Relaxed structures from a DFT study of HNEt2 adsorbed on bare monoclinic ZrO2(-111)

They can include metastable forms and reference structures, such as a clean host or a free molecule. Learned potentials proposed many of the starting structures, and made any amorphous part.

A slab (C4H11NO72Zr36), relaxed in r2SCAN+rVV10 with the first 36 atoms held:
124
Lattice="11.9703 0 0 -4.9808 11.1149 0 0 0 30" pbc="T T F"
O 8.003 3.232 5
O 2.352 6.937 5
O -3.298 10.642 5
O 10.682 0.442 5.446
O 5.032 4.147 5.446
O -0.619 7.852 5.446
O 4.436 0.532 5.537
O -1.214 4.237 5.537
O 5.106 7.942 5.537
O 8.232 0.659 5.926
Zr 9.528 2.347 5.899
O 2.582 4.364 5.926
Zr 3.877 6.052 5.899
O -3.069 8.069 5.926
Zr -1.773 9.757 5.899
O 1.8 2.027 6.142
O 8.12 5.732 6.142
O 2.47 9.437 6.142
Zr 3.832 2.599 6.155
Zr -1.819 6.304 6.155
Zr 4.501 10.009 6.155
Zr 6.307 0.128 6.431
Zr 0.589 0.353 6.428
Zr 0.657 3.833 6.431
Zr 6.909 4.058 6.428
Zr 6.976 7.538 6.431
Zr 1.258 7.763 6.428
O 5.876 2.143 6.948
O 0.226 5.848 6.948
O 6.546 9.553 6.948
O -0.562 2.257 7.149
O 5.758 5.962 7.149
O 0.108 9.667 7.149
O 8.593 3.098 7.498
O 2.943 6.803 7.498
O -2.708 10.508 7.498
O 3.777 2.956 8.139
O -1.869 6.672 8.136
O 4.442 10.378 8.139
O 6.7 0.215 8.514
O 1.046 3.921 8.508
O 7.361 7.626 8.51
O 0.242 0.308 8.738
O 6.559 4.005 8.74
O 0.914 7.717 8.74
Zr 5.548 2.063 9.049
Zr -0.108 5.773 9.048
Zr 6.197 9.488 9.065
O 4.25 0.474 9.194
O -1.404 4.183 9.177
O 4.914 7.877 9.186
Zr -0.279 2.293 9.287
Zr 6.042 6 9.282
Zr 0.397 9.708 9.289
Zr 8.618 3.616 9.511
Zr 2.968 7.314 9.517
Zr -2.682 11.021 9.516
O 9.747 1.731 9.628
O 4.089 5.424 9.609
O -1.553 9.135 9.615
Zr -2.852 7.54 9.746
Zr 8.475 0.115 9.786
Zr 2.801 3.831 9.754
O 1.776 1.894 10.073
O 8.096 5.607 10.057
O 2.446 9.306 10.087
O 7.302 1.974 10.302
O 1.642 5.68 10.297
O -3.996 9.39 10.285
O 4.561 2.931 10.675
O -1.091 6.634 10.672
O 5.215 10.32 10.675
O -0.233 2.873 11.296
O 6.072 6.524 11.302
O 0.429 10.245 11.309
O 8.895 3.681 11.641
O 3.251 7.339 11.647
O -2.385 11.062 11.661
O 8.138 0.064 11.913
O 2.465 3.761 11.863
O -3.189 7.471 11.85
Zr 1.424 1.849 12.358
Zr 7.675 2.098 12.368
Zr 7.752 5.565 12.367
Zr 2.03 5.774 12.374
Zr 2.109 9.254 12.371
Zr -3.623 9.482 12.354
O 0.198 0.187 12.516
O 6.53 3.893 12.648
Zr -1.14 7.021 12.648
O 0.887 7.591 12.634
Zr 4.502 3.304 12.653
Zr 5.175 10.715 12.756
O 5.758 1.555 12.924
Zr -1.202 3.577 12.888
O 0.121 5.259 12.943
Zr 5.127 7.258 12.898
O 6.441 8.956 12.909
Zr -0.512 10.971 12.907
O 9.523 1.773 13.286
O 3.9 5.376 13.279
O -1.741 9.073 13.264
O 3.294 1.758 13.37
O -2.344 5.474 13.361
O 3.969 9.107 13.367
O 0.287 2.613 13.811
O 6.655 6.379 13.808
O 1.012 10.076 13.812
H -3.715 10.744 14.712
H 8.446 0.166 14.997
H 10.911 0.857 15.077
N 5.564 11.017 15.105
H 6.419 9.142 15.486
C 4.225 11.047 15.747
C -4.033 10.655 15.754
C 6.509 10.164 15.863
H 4.008 10.03 16.08
H 1.061 0.539 16.182
H -3.351 9.972 16.261
H 9.286 1.947 16.506
C 9.124 0.934 16.884
H 6.221 10.152 16.921
H 8.14 0.902 17.353
H 9.871 0.735 17.655

A slab (C4H11NO72Zr36), relaxed in r2SCAN+rVV10 with the first 36 atoms held:
124
Lattice="11.9703 0 0 -4.9808 11.1149 0 0 0 30" pbc="T T F"
O 8.003 3.232 5
O 2.352 6.937 5
O -3.298 10.642 5
O 10.682 0.442 5.446
O 5.032 4.147 5.446
O -0.619 7.852 5.446
O 4.436 0.532 5.537
O -1.214 4.237 5.537
O 5.106 7.942 5.537
O 8.232 0.659 5.926
Zr 9.528 2.347 5.899
O 2.582 4.364 5.926
Zr 3.877 6.052 5.899
O -3.069 8.069 5.926
Zr -1.773 9.757 5.899
O 1.8 2.027 6.142
O 8.12 5.732 6.142
O 2.47 9.437 6.142
Zr 3.832 2.599 6.155
Zr -1.819 6.304 6.155
Zr 4.501 10.009 6.155
Zr 6.307 0.128 6.431
Zr 0.589 0.353 6.428
Zr 0.657 3.833 6.431
Zr 6.909 4.058 6.428
Zr 6.976 7.538 6.431
Zr 1.258 7.763 6.428
O 5.876 2.143 6.948
O 0.226 5.848 6.948
O 6.546 9.553 6.948
O -0.562 2.257 7.149
O 5.758 5.962 7.149
O 0.108 9.667 7.149
O 8.593 3.098 7.498
O 2.943 6.803 7.498
O -2.708 10.508 7.498
O 3.776 2.954 8.14
O -1.87 6.67 8.136
O 4.441 10.375 8.14
O 6.7 0.214 8.514
O 1.045 3.921 8.509
O 7.359 7.625 8.51
O 0.242 0.308 8.736
O 6.559 4.004 8.74
O 0.914 7.716 8.74
Zr 5.547 2.062 9.049
Zr -0.108 5.773 9.048
Zr 6.197 9.488 9.064
O 4.251 0.473 9.196
O -1.405 4.183 9.182
O 4.914 7.878 9.195
Zr -0.28 2.292 9.287
Zr 6.041 5.998 9.282
Zr 0.398 9.707 9.29
Zr 8.616 3.613 9.511
Zr 2.966 7.314 9.518
Zr -2.682 11.021 9.514
O 9.744 1.731 9.622
O 4.086 5.424 9.605
O -1.553 9.133 9.613
Zr -2.852 7.539 9.746
Zr 8.475 0.115 9.789
Zr 2.799 3.83 9.755
O 1.773 1.893 10.075
O 8.095 5.606 10.057
O 2.446 9.305 10.088
O 7.3 1.971 10.303
O 1.641 5.68 10.299
O -3.994 9.39 10.281
O 4.56 2.933 10.675
O -1.09 6.635 10.673
O 5.223 10.332 10.676
O -0.241 2.859 11.299
O 6.063 6.504 11.303
O 0.424 10.235 11.313
O 8.89 3.677 11.642
O 3.246 7.34 11.652
O -2.383 11.059 11.655
O -3.19 7.468 11.849
O 8.138 0.058 11.914
O 2.459 3.759 11.863
Zr -3.623 9.482 12.35
Zr 1.42 1.845 12.362
Zr 7.67 2.092 12.372
Zr 7.747 5.559 12.367
Zr 2.024 5.772 12.375
Zr 2.103 9.255 12.38
O 0.211 0.174 12.539
O 0.882 7.587 12.643
Zr 4.497 3.301 12.654
O 6.527 3.887 12.657
Zr -1.145 7.017 12.65
Zr 5.178 10.695 12.759
O 5.75 1.549 12.918
Zr -1.212 3.574 12.887
O 0.114 5.253 12.936
Zr 5.119 7.251 12.896
O 6.431 8.94 12.868
Zr -0.519 10.969 12.908
O 9.509 1.772 13.294
O 3.894 5.372 13.279
O -1.756 9.077 13.276
O 3.288 1.756 13.37
O -2.349 5.471 13.361
O 3.967 9.109 13.383
O 0.273 2.604 13.814
O 6.65 6.376 13.806
O 1.003 10.074 13.815
H 10.961 0.984 14.872
H -4.183 10.633 14.966
N 5.771 11.112 15.054
H 8.717 0.352 15.296
H 6.545 8.453 15.375
C 6.979 10.555 15.702
C 4.552 11.053 15.893
H 4.307 10.003 16.054
C 6.832 9.126 16.183
H 0.293 0.086 16.534
H 7.791 8.777 16.569
H 9.909 1.738 17.034
H 6.105 9.041 16.992
C 9.637 0.694 17.207
H 8.675 0.678 17.721
H 10.378 0.256 17.876

A slab (C4H11NO72Zr36), relaxed in r2SCAN+rVV10 with the first 36 atoms held:
124
Lattice="11.9703 0 0 -4.9808 11.1149 0 0 0 30" pbc="T T F"
O 8.003 3.232 5
O 2.352 6.937 5
O -3.298 10.642 5
O 10.682 0.442 5.446
O 5.032 4.147 5.446
O -0.619 7.852 5.446
O 4.436 0.532 5.537
O -1.214 4.237 5.537
O 5.106 7.942 5.537
O 8.232 0.659 5.926
Zr 9.528 2.347 5.899
O 2.582 4.364 5.926
Zr 3.877 6.052 5.899
O -3.069 8.069 5.926
Zr -1.773 9.757 5.899
O 1.8 2.027 6.142
O 8.12 5.732 6.142
O 2.47 9.437 6.142
Zr 3.832 2.599 6.155
Zr -1.819 6.304 6.155
Zr 4.501 10.009 6.155
Zr 6.307 0.128 6.431
Zr 0.589 0.353 6.428
Zr 0.657 3.833 6.431
Zr 6.909 4.058 6.428
Zr 6.976 7.538 6.431
Zr 1.258 7.763 6.428
O 5.876 2.143 6.948
O 0.226 5.848 6.948
O 6.546 9.553 6.948
O -0.562 2.257 7.149
O 5.758 5.962 7.149
O 0.108 9.667 7.149
O 8.593 3.098 7.498
O 2.943 6.803 7.498
O -2.708 10.508 7.498
O 3.777 2.955 8.14
O -1.869 6.671 8.135
O 4.441 10.376 8.141
O 6.701 0.215 8.514
O 1.046 3.921 8.508
O 7.359 7.626 8.511
O 0.242 0.308 8.736
O 6.56 4.004 8.741
O 0.914 7.716 8.74
Zr 5.549 2.062 9.05
Zr -0.109 5.773 9.048
Zr 6.195 9.49 9.066
O 4.251 0.474 9.194
O -1.405 4.184 9.179
O 4.915 7.878 9.196
Zr -0.279 2.293 9.285
Zr 6.042 5.998 9.282
Zr 0.398 9.708 9.288
Zr 8.617 3.614 9.512
Zr 2.967 7.313 9.517
Zr -2.681 11.021 9.512
O 9.745 1.732 9.623
O 4.086 5.424 9.604
O -1.552 9.133 9.613
Zr -2.852 7.539 9.746
Zr 8.476 0.116 9.791
Zr 2.801 3.831 9.755
O 1.776 1.893 10.072
O 8.096 5.607 10.057
O 2.447 9.305 10.087
O 7.301 1.971 10.308
O 1.642 5.68 10.298
O -3.994 9.392 10.281
O 4.564 2.934 10.675
O -1.092 6.634 10.672
O 5.219 10.334 10.679
O -0.233 2.868 11.293
O 6.062 6.5 11.304
O 0.426 10.24 11.309
O 8.89 3.679 11.643
O 3.248 7.342 11.651
O -2.385 11.06 11.655
O -3.191 7.47 11.849
O 8.136 0.058 11.919
O 2.463 3.76 11.861
Zr -3.624 9.485 12.349
Zr 1.425 1.848 12.358
Zr 7.677 2.092 12.375
Zr 7.748 5.56 12.367
Zr 2.026 5.772 12.374
Zr 2.105 9.25 12.371
O 0.206 0.179 12.544
Zr -1.146 7.02 12.649
O 0.881 7.588 12.631
Zr 4.502 3.302 12.655
O 6.532 3.886 12.666
Zr 5.177 10.702 12.767
O 5.756 1.547 12.92
Zr -1.202 3.576 12.883
O 0.117 5.259 12.939
Zr 5.12 7.253 12.896
O 6.425 8.943 12.856
Zr -0.517 10.969 12.905
O 9.538 1.766 13.271
O 3.896 5.372 13.279
O -1.757 9.079 13.274
O 3.292 1.756 13.368
O -2.347 5.472 13.359
O 3.961 9.111 13.387
O 0.289 2.618 13.806
O 6.653 6.383 13.807
O 0.999 10.064 13.809
H 7.873 0.072 14.935
H -4.165 10.954 14.902
H 10.757 0.962 15.006
N 5.738 11.063 15.128
H 6.94 8.544 15.216
C 7.069 10.676 15.66
H 8.523 1.474 15.825
C 8.359 0.395 15.858
C 7.197 9.212 16.039
H 4.485 9.688 16.085
C 4.672 10.762 16.115
H -3.74 9.008 16.324
H 0.3 0.186 16.536
H 7.656 0.181 16.665
H 6.57 8.958 16.894
H 5.043 11.006 17.12

A slab (C4H11NO72Zr36), relaxed in r2SCAN+rVV10 with the first 36 atoms held:
124
Lattice="11.9703 0 0 -4.9808 11.1149 0 0 0 30" pbc="T T F"
O 8.003 3.232 5
O 2.352 6.937 5
O -3.298 10.642 5
O 10.682 0.442 5.446
O 5.032 4.147 5.446
O -0.619 7.852 5.446
O 4.436 0.532 5.537
O -1.214 4.237 5.537
O 5.106 7.942 5.537
O 8.232 0.659 5.926
Zr 9.528 2.347 5.899
O 2.582 4.364 5.926
Zr 3.877 6.052 5.899
O -3.069 8.069 5.926
Zr -1.773 9.757 5.899
O 1.8 2.027 6.142
O 8.12 5.732 6.142
O 2.47 9.437 6.142
Zr 3.832 2.599 6.155
Zr -1.819 6.304 6.155
Zr 4.501 10.009 6.155
Zr 6.307 0.128 6.431
Zr 0.589 0.353 6.428
Zr 0.657 3.833 6.431
Zr 6.909 4.058 6.428
Zr 6.976 7.538 6.431
Zr 1.258 7.763 6.428
O 5.876 2.143 6.948
O 0.226 5.848 6.948
O 6.546 9.553 6.948
O -0.562 2.257 7.149
O 5.758 5.962 7.149
O 0.108 9.667 7.149
O 8.593 3.098 7.498
O 2.943 6.803 7.498
O -2.708 10.508 7.498
O 3.772 2.968 8.141
O -1.871 6.661 8.138
O 4.449 10.377 8.136
O 6.692 0.217 8.511
O 1.05 3.92 8.515
O 7.366 7.626 8.507
O 0.244 0.307 8.739
O 6.562 4.011 8.74
O 0.911 7.71 8.74
Zr -0.101 5.767 9.049
Zr 6.21 9.479 9.048
Zr 5.525 2.078 9.069
O 4.244 0.467 9.185
O -1.401 4.18 9.195
O 4.916 7.888 9.178
Zr -0.274 2.299 9.287
Zr 6.042 5.998 9.285
Zr 0.393 9.704 9.28
Zr 8.617 3.608 9.517
Zr 2.969 7.319 9.513
Zr -2.683 11.018 9.514
O 9.745 1.725 9.613
O 4.097 5.435 9.625
O -1.559 9.129 9.607
Zr 8.447 0.131 9.75
Zr 2.827 3.82 9.788
Zr -2.848 7.537 9.75
O 1.775 1.896 10.087
O 8.1 5.599 10.07
O 2.449 9.31 10.06
O 7.301 1.981 10.294
O 1.653 5.678 10.306
O -4.009 9.383 10.293
O 4.545 2.911 10.683
O -1.086 6.637 10.672
O 5.228 10.343 10.672
O -0.247 2.832 11.308
O 6.087 6.572 11.291
O 0.428 10.235 11.296
O 3.25 7.379 11.646
O -2.402 11.037 11.639
O 8.907 3.652 11.664
O 8.111 0.064 11.855
O 2.485 3.769 11.915
O -3.181 7.468 11.857
Zr 1.439 1.837 12.363
Zr 7.67 2.074 12.368
Zr 7.755 5.558 12.351
Zr 2.032 5.798 12.372
Zr 2.105 9.268 12.37
Zr -3.619 9.477 12.37
O 6.512 3.901 12.546
O 0.218 0.18 12.636
O 0.885 7.595 12.647
Zr 5.178 10.728 12.649
Zr -1.142 7.01 12.65
Zr 4.504 3.33 12.769
O 5.77 1.549 12.935
Zr -1.181 3.559 12.908
O 0.115 5.258 12.922
Zr 5.13 7.283 12.888
O 6.438 8.97 12.929
Zr -0.523 10.964 12.887
O 9.556 1.669 13.27
O 3.898 5.455 13.282
O -1.748 9.082 13.275
O 3.289 1.685 13.352
O -2.347 5.462 13.365
O 3.978 9.178 13.361
O 0.348 2.667 13.811
O 6.647 6.36 13.796
O 1.001 10.079 13.804
H 7.508 3.393 14.742
H 2.594 3.516 14.946
N 4.689 3.288 15.168
H 4.793 2.284 15.306
H 5.859 4.985 15.516
C 3.357 3.667 15.714
C 7.113 3.255 15.751
C 5.784 3.966 15.903
H 3.398 4.736 15.929
H 7.037 2.184 15.959
H 7.848 3.683 16.434
H 2.873 1.8 16.671
C 2.971 2.855 16.937
H 5.524 4.017 16.967
H 2.006 3.187 17.322
H 3.705 2.945 17.74

A slab (C4H11NO72Zr36), relaxed in r2SCAN+rVV10 with the first 36 atoms held:
124
Lattice="11.9703 0 0 -4.9808 11.1149 0 0 0 30" pbc="T T F"
O 8.003 3.232 5
O 2.352 6.937 5
O -3.298 10.642 5
O 10.682 0.442 5.446
O 5.032 4.147 5.446
O -0.619 7.852 5.446
O 4.436 0.532 5.537
O -1.214 4.237 5.537
O 5.106 7.942 5.537
O 8.232 0.659 5.926
Zr 9.528 2.347 5.899
O 2.582 4.364 5.926
Zr 3.877 6.052 5.899
O -3.069 8.069 5.926
Zr -1.773 9.757 5.899
O 1.8 2.027 6.142
O 8.12 5.732 6.142
O 2.47 9.437 6.142
Zr 3.832 2.599 6.155
Zr -1.819 6.304 6.155
Zr 4.501 10.009 6.155
Zr 6.307 0.128 6.431
Zr 0.589 0.353 6.428
Zr 0.657 3.833 6.431
Zr 6.909 4.058 6.428
Zr 6.976 7.538 6.431
Zr 1.258 7.763 6.428
O 5.876 2.143 6.948
O 0.226 5.848 6.948
O 6.546 9.553 6.948
O -0.562 2.257 7.149
O 5.758 5.962 7.149
O 0.108 9.667 7.149
O 8.593 3.098 7.498
O 2.943 6.803 7.498
O -2.708 10.508 7.498
O 3.777 2.956 8.139
O -1.876 6.675 8.141
O 4.446 10.375 8.129
O 6.689 0.217 8.507
O 1.045 3.92 8.51
O 7.367 7.618 8.51
O 0.24 0.304 8.738
O 6.566 4.011 8.738
O 0.911 7.712 8.736
Zr -0.116 5.778 9.046
Zr 5.537 2.064 9.05
Zr 6.226 9.475 9.054
O 4.246 0.472 9.211
O -1.404 4.18 9.179
O 4.924 7.877 9.195
Zr -0.278 2.292 9.286
Zr 6.045 5.996 9.286
Zr 0.394 9.701 9.283
Zr 8.62 3.616 9.515
Zr 2.971 7.315 9.513
Zr -2.695 10.997 9.531
O 9.747 1.728 9.625
O 4.09 5.423 9.602
O -1.551 9.132 9.615
Zr 8.448 0.126 9.741
Zr 2.8 3.835 9.752
Zr -2.862 7.556 9.779
O 1.783 1.884 10.073
O 8.106 5.605 10.084
O 2.454 9.3 10.061
O 7.299 1.986 10.294
O 1.647 5.685 10.297
O -4.003 9.389 10.296
O 5.196 10.326 10.639
O 4.569 2.941 10.673
O -1.093 6.641 10.673
O -0.225 2.878 11.292
O 6.068 6.492 11.308
O 0.455 10.241 11.295
O 8.916 3.654 11.66
O 3.269 7.347 11.652
O -2.387 11.044 11.692
O 8.122 0.06 11.853
O 2.474 3.756 11.855
O -3.188 7.49 11.892
Zr 1.448 1.844 12.335
Zr 7.696 2.076 12.37
Zr 7.764 5.554 12.374
Zr 2.044 5.77 12.373
Zr 2.122 9.253 12.373
O 0.178 0.203 12.462
Zr -3.606 9.499 12.495
Zr -1.119 7.016 12.646
O 0.912 7.578 12.64
Zr 5.174 10.716 12.609
Zr 4.518 3.304 12.653
O 6.552 3.882 12.667
O 6.402 8.952 12.824
O 5.776 1.551 12.901
Zr -1.172 3.561 12.9
O 0.134 5.245 12.938
Zr 5.133 7.266 12.889
Zr -0.485 10.968 12.883
O -1.623 9.05 13.233
O 9.561 1.673 13.272
O 3.906 5.365 13.278
O 3.314 1.753 13.369
O -2.334 5.467 13.373
O 3.978 9.163 13.372
O 0.333 2.614 13.798
O 6.66 6.387 13.809
O 1.032 10.079 13.805
H 8.377 7.835 14.699
H -0.026 0.524 14.855
N -3.766 9.951 14.877
H -2.935 10.483 15.129
H 6.155 10.086 15.203
C 7.04 10.7 15.409
C -3.619 8.593 15.489
H -1.49 8.704 15.8
H 7.438 8.375 16.046
C -2.394 8.475 16.371
H -2.304 7.459 16.758
C -4.844 11.005 16.895
H 1.012 0.508 17.108
H 11.224 0.45 17.207
H -2.448 9.159 17.222
H 7.183 10.101 17.504

The free adsorbate (C4H11N), relaxed in r2SCAN+rVV10:
16
C4H11N
C 2.277 -0.543 -0.478
C 0.865 -0.578 0.077
N -0.047 0.129 -0.81
C -1.446 0.096 -0.407
C -1.786 0.762 0.926
H 2.307 -0.985 -1.475
H 2.637 0.486 -0.555
H 2.965 -1.086 0.17
H 0.515 -1.613 0.144
H 0.872 -0.183 1.107
H 0.258 1.092 -0.909
H -1.753 -0.955 -0.382
H -2.027 0.567 -1.205
H -2.863 0.736 1.105
H -1.301 0.265 1.766
H -1.474 1.81 0.926
